Relaxed structures: P42/mnm TiO2(100) on P42/ncm AuBr(001)

4 cells of TiO2(100) on 3 of AuBr(001), with [001] along [110]; the film is strained by +0.0% and −3.3% in the plane and +2.2% along its normal. The learned potential PET-MAD placed the film on the substrate, for up to three pairs of terminations. DFT then relaxed up to 6 Å on each side of the interface, with the rest of the substrate held and the rest of the film rigid, and the same atoms of each slab alone.

The interface (18 Au, 18 Br, 64 O and 32 Ti atoms), relaxed in r2SCAN+rVV10:
132
Lattice="4.1836 4.1836 0 -8.3673 4.1836 0 0 0 51.2" pbc="T T F"
Br 0.002 2.089 6.86
Br -4.181 6.273 6.86
Br 0.002 6.273 6.86
Au -5.226 3.131 8.855
Au -1.042 3.131 8.855
Au -7.319 5.225 8.853
Au -3.136 5.225 8.853
Au 1.048 5.225 8.853
Au -5.226 7.315 8.855
Br -6.273 4.176 10.839
Br -2.089 4.176 10.839
Br 2.095 4.176 10.839
Br -4.184 2.092 13.142
Br 0 2.092 13.142
Br -4.184 6.276 13.142
Au -1.046 1.046 15.128
Au -3.138 3.138 15.128
Au 1.046 3.138 15.128
Au -5.23 5.23 15.128
Au -1.046 5.23 15.128
Au -3.138 7.321 15.128
Br -6.276 4.184 17.114
Br -2.092 4.184 17.114
Br 2.092 4.184 17.114
Br -4.215 2.123 19.391
Br -0.019 2.116 19.403
Br -4.113 6.205 19.407
Au 1.039 5.232 21.334
Au -5.205 7.296 21.327
Au 1.042 1.048 21.366
Au -5.251 3.148 21.395
Au -1.046 3.133 21.419
Au -3.114 5.194 21.445
Br 2.092 4.154 23.285
Br -2.084 4.134 23.447
Br -6.317 4.194 23.373
O -1.159 1.481 26.124
O 0.921 3.587 26.138
O -4.298 4.617 26.121
O -2.195 6.707 26.12
Ti 0.274 2.14 27.07
Ti -4.947 3.181 27.072
Ti 2.369 4.231 27.078
Ti -2.859 5.274 27.063
O 0.075 0.248 27.835
O 2.169 2.339 27.829
O -3.059 3.384 27.832
O -0.969 5.475 27.836
O -0.511 2.925 28.525
O -5.739 3.971 28.52
O 1.583 5.019 28.527
O -3.647 6.063 28.517
Ti -0.207 4.714 29.35
Ti -5.436 5.758 29.346
Ti -3.344 7.85 29.348
Ti -2.298 2.623 29.351
O -3.949 2.182 30.221
O -1.857 4.273 30.222
O -7.086 5.319 30.219
O -4.995 7.409 30.219
O -1.334 1.658 30.832
O 0.758 3.749 30.832
O -4.471 4.795 30.83
O -2.379 6.886 30.831
Ti 0.332 2.078 31.707
Ti -4.897 3.123 31.707
Ti 2.424 4.169 31.707
Ti -2.805 5.215 31.707
O -0.084 0.408 32.606
O 2.008 2.5 32.606
O -3.222 3.546 32.606
O -1.13 5.637 32.606
O -0.607 3.026 33.151
O -5.837 4.072 33.151
O 1.484 5.118 33.151
O -3.745 6.164 33.151
Ti -2.282 2.601 34.05
Ti -0.19 4.693 34.05
Ti -5.42 5.738 34.05
Ti -3.328 7.83 34.05
O -3.955 2.183 34.95
O -1.863 4.275 34.95
O -7.093 5.321 34.95
O -5.001 7.413 34.95
O -1.34 1.659 35.495
O 0.752 3.751 35.495
O -4.478 4.796 35.495
O -2.386 6.888 35.495
Ti 0.332 2.078 36.395
Ti -4.897 3.123 36.395
Ti 2.424 4.169 36.395
Ti -2.805 5.215 36.395
O -0.084 0.408 37.294
O 2.008 2.5 37.294
O -3.222 3.546 37.294
O -1.13 5.637 37.294
O -0.607 3.026 37.84
O -5.837 4.072 37.84
O 1.484 5.118 37.84
O -3.745 6.164 37.84
Ti -2.282 2.601 38.738
Ti -0.19 4.693 38.738
Ti -5.42 5.738 38.738
Ti -3.328 7.83 38.738
O -3.931 2.169 39.627
O -1.84 4.261 39.627
O -7.069 5.307 39.627
O -4.977 7.398 39.627
O -1.323 1.651 40.223
O 0.769 3.742 40.223
O -4.46 4.788 40.223
O -2.368 6.88 40.223
Ti 0.308 2.1 41.098
Ti -4.921 3.146 41.098
Ti 2.4 4.192 41.098
Ti -2.83 5.238 41.098
O 0.009 0.319 41.941
O 2.1 2.411 41.941
O -3.129 3.457 41.941
O -1.037 5.548 41.941
O -0.442 2.867 42.612
O -5.671 3.913 42.612
O 1.65 4.958 42.612
O -3.58 6.004 42.612
Ti -2.341 2.659 43.378
Ti -0.249 4.751 43.378
Ti -5.478 5.796 43.378
Ti -3.386 7.888 43.378
O -3.765 1.996 44.333
O -1.673 4.088 44.333
O -6.902 5.134 44.333
O -4.811 7.226 44.333

The strained slab of P42/mnm TiO2(100) alone (64 O and 32 Ti atoms), relaxed in r2SCAN+rVV10:
96
Lattice="4.1836 4.1836 0 -8.3673 4.1836 0 0 0 32" pbc="T T F"
O -1.156 1.479 6.889
O 0.935 3.572 6.89
O -4.295 4.618 6.89
O -2.202 6.709 6.889
Ti 0.271 2.143 7.842
Ti -4.958 3.189 7.843
Ti 2.362 4.235 7.842
Ti -2.867 5.281 7.842
O 0.068 0.256 8.614
O 2.159 2.348 8.614
O -3.07 3.394 8.613
O -0.978 5.486 8.614
O -0.519 2.934 9.292
O -5.748 3.98 9.292
O 1.573 5.026 9.292
O -3.657 6.072 9.292
Ti -2.305 2.628 10.124
Ti -0.213 4.72 10.124
Ti -5.443 5.766 10.125
Ti -3.351 7.857 10.124
O -3.953 2.185 10.999
O -1.862 4.276 10.999
O -7.091 5.322 10.999
O -4.999 7.414 10.999
O -1.337 1.66 11.605
O 0.755 3.752 11.605
O -4.475 4.798 11.605
O -2.383 6.889 11.605
Ti 0.326 2.083 12.484
Ti -4.904 3.129 12.484
Ti 2.418 4.175 12.484
Ti -2.812 5.22 12.484
O -0.09 0.413 13.383
O 2.001 2.505 13.383
O -3.228 3.551 13.383
O -1.136 5.643 13.383
O -0.614 3.031 13.928
O -5.843 4.077 13.928
O 1.478 5.123 13.928
O -3.752 6.169 13.928
Ti -2.289 2.606 14.827
Ti -0.197 4.698 14.827
Ti -5.426 5.744 14.827
Ti -3.335 7.835 14.827
O -3.962 2.189 15.727
O -1.87 4.28 15.727
O -7.1 5.326 15.727
O -5.008 7.418 15.727
O -1.347 1.664 16.273
O 0.745 3.756 16.273
O -4.484 4.802 16.273
O -2.393 6.893 16.273
Ti 0.326 2.083 17.172
Ti -4.904 3.129 17.172
Ti 2.418 4.175 17.172
Ti -2.812 5.22 17.172
O -0.09 0.413 18.072
O 2.001 2.505 18.072
O -3.228 3.551 18.072
O -1.136 5.643 18.072
O -0.614 3.031 18.617
O -5.843 4.077 18.617
O 1.478 5.123 18.617
O -3.752 6.169 18.617
Ti -2.289 2.606 19.515
Ti -0.197 4.698 19.515
Ti -5.426 5.744 19.515
Ti -3.335 7.835 19.515
O -3.938 2.174 20.405
O -1.846 4.266 20.405
O -7.076 5.312 20.405
O -4.984 7.404 20.405
O -1.329 1.656 21
O 0.763 3.748 21
O -4.467 4.793 21
O -2.375 6.885 21
Ti 0.302 2.105 21.875
Ti -4.928 3.151 21.875
Ti 2.393 4.197 21.875
Ti -2.836 5.243 21.875
O 0.002 0.324 22.719
O 2.094 2.416 22.719
O -3.136 3.462 22.719
O -1.044 5.554 22.719
O -0.448 2.872 23.389
O -5.678 3.918 23.389
O 1.644 4.964 23.389
O -3.586 6.01 23.389
Ti -2.347 2.664 24.156
Ti -0.255 4.756 24.156
Ti -5.485 5.802 24.156
Ti -3.393 7.893 24.156
O -3.771 2.002 25.11
O -1.679 4.093 25.11
O -6.909 5.139 25.11
O -4.817 7.231 25.11
